Relaxed surfaces of LiCu2Si (Fm-3m)

Miller indices refer to the conventional cell with roughly a = 5.8 Å. A slab's termination, or an adsorbate's site, needn't be the most stable one. Unless it was free, the lattice is the bulk crystal's, which may come from another functional.

A (110) slab with CH3 added as an adsorbate (1 C, 16 Cu, 3 H, 8 Li and 8 Si atoms), relaxed in RPBE with the first 16 atoms held:
36
Lattice="4.1185 5.8244 0 -4.1185 5.8244 0 0 0 20.3177" pbc="T T F"
Li 0 0 5.353
Li 0 5.824 5.353
Si 0 2.912 5.746
Si 0 8.737 5.746
Cu -2.059 4.195 5.981
Cu 2.059 4.195 5.981
Cu -2.059 7.454 5.981
Cu 2.059 7.454 5.981
Cu 0 1.41 7.682
Cu 0 4.414 7.682
Cu 0 7.234 7.682
Cu 0 10.239 7.682
Si -2.059 5.824 7.802
Si 2.059 5.824 7.802
Li -2.059 2.912 8.106
Li 2.059 2.912 8.106
Li -3.826 5.824 9.748
Li -0.291 5.824 9.744
Si 0.001 2.914 9.876
Si 0.001 8.734 9.876
Cu 2.063 4.492 10.041
Cu 2.063 7.157 10.041
Cu -2.058 3.911 10.655
Cu -2.058 7.738 10.655
Cu -0.072 1.326 11.811
Cu 0.076 4.508 11.805
Cu 0.076 7.141 11.805
Cu -0.072 10.323 11.811
Si -2.064 5.824 12.24
Si 2.064 5.824 12.18
Li 2.054 3.097 12.85
Li 2.054 8.552 12.85
C -2.053 5.824 14.211
H -1.517 4.946 14.603
H -3.076 5.824 14.614
H -1.517 6.703 14.603

A (110) slab with CH3 added as an adsorbate (1 C, 16 Cu, 3 H, 8 Li and 8 Si atoms), relaxed in RPBE with the first 16 atoms held:
36
Lattice="4.1185 5.8244 0 -4.1185 5.8244 0 0 0 20.3177" pbc="T T F"
Li 0 0 5.353
Li 0 5.824 5.353
Si 0 2.912 5.746
Si 0 8.737 5.746
Cu -2.059 4.195 5.981
Cu 2.059 4.195 5.981
Cu -2.059 7.454 5.981
Cu 2.059 7.454 5.981
Cu 0 1.41 7.682
Cu 0 4.414 7.682
Cu 0 7.234 7.682
Cu 0 10.239 7.682
Si -2.059 5.824 7.802
Si 2.059 5.824 7.802
Li -2.059 2.912 8.106
Li 2.059 2.912 8.106
Li 0 5.879 9.701
Li 0 0.089 9.806
Si 0 2.918 9.903
Si 0 8.771 9.967
Cu -2.049 4.284 10.169
Cu 2.049 4.284 10.169
Cu -2.082 7.447 10.266
Cu 2.082 7.447 10.266
Cu 0 4.594 11.748
Cu 0 7.151 11.842
Cu 0 10.376 11.841
Si -2.069 5.826 12.029
Si 2.069 5.826 12.029
Cu 0 1.405 12.152
Li -1.946 2.944 12.664
Li 1.946 2.944 12.664
C 0 2.434 13.999
H -0.856 3.043 14.357
H 0.856 3.043 14.357
H 0 1.535 14.634

A (110) slab (16 Cu, 8 Li and 8 Si atoms), relaxed in RPBE with the first 16 atoms held:
32
Lattice="4.1185 5.8244 0 -4.1185 5.8244 0 0 0 20.3177" pbc="T T F"
Li 0 0 5.353
Li 0 5.824 5.353
Si 0 2.912 5.746
Si 0 8.737 5.746
Cu -2.059 4.195 5.981
Cu 2.059 4.195 5.981
Cu -2.059 7.454 5.981
Cu 2.059 7.454 5.981
Cu 0 1.41 7.682
Cu 0 4.414 7.682
Cu 0 7.234 7.682
Cu 0 10.239 7.682
Si -2.059 5.824 7.802
Si 2.059 5.824 7.802
Li -2.059 2.912 8.106
Li 2.059 2.912 8.106
Li -4.113 5.824 9.702
Li -0.007 5.824 9.702
Si 0 2.912 9.999
Si 0 8.737 9.999
Cu -2.06 4.303 10.141
Cu 2.059 4.323 10.13
Cu -2.06 7.346 10.141
Cu 2.059 7.326 10.13
Cu 0 1.28 11.821
Cu -0.003 4.545 11.821
Cu -0.003 7.104 11.821
Cu 0 10.369 11.821
Si -2.061 5.824 12.06
Si 2.057 5.824 12.067
Li 2.058 2.919 12.458
Li 2.058 8.729 12.458
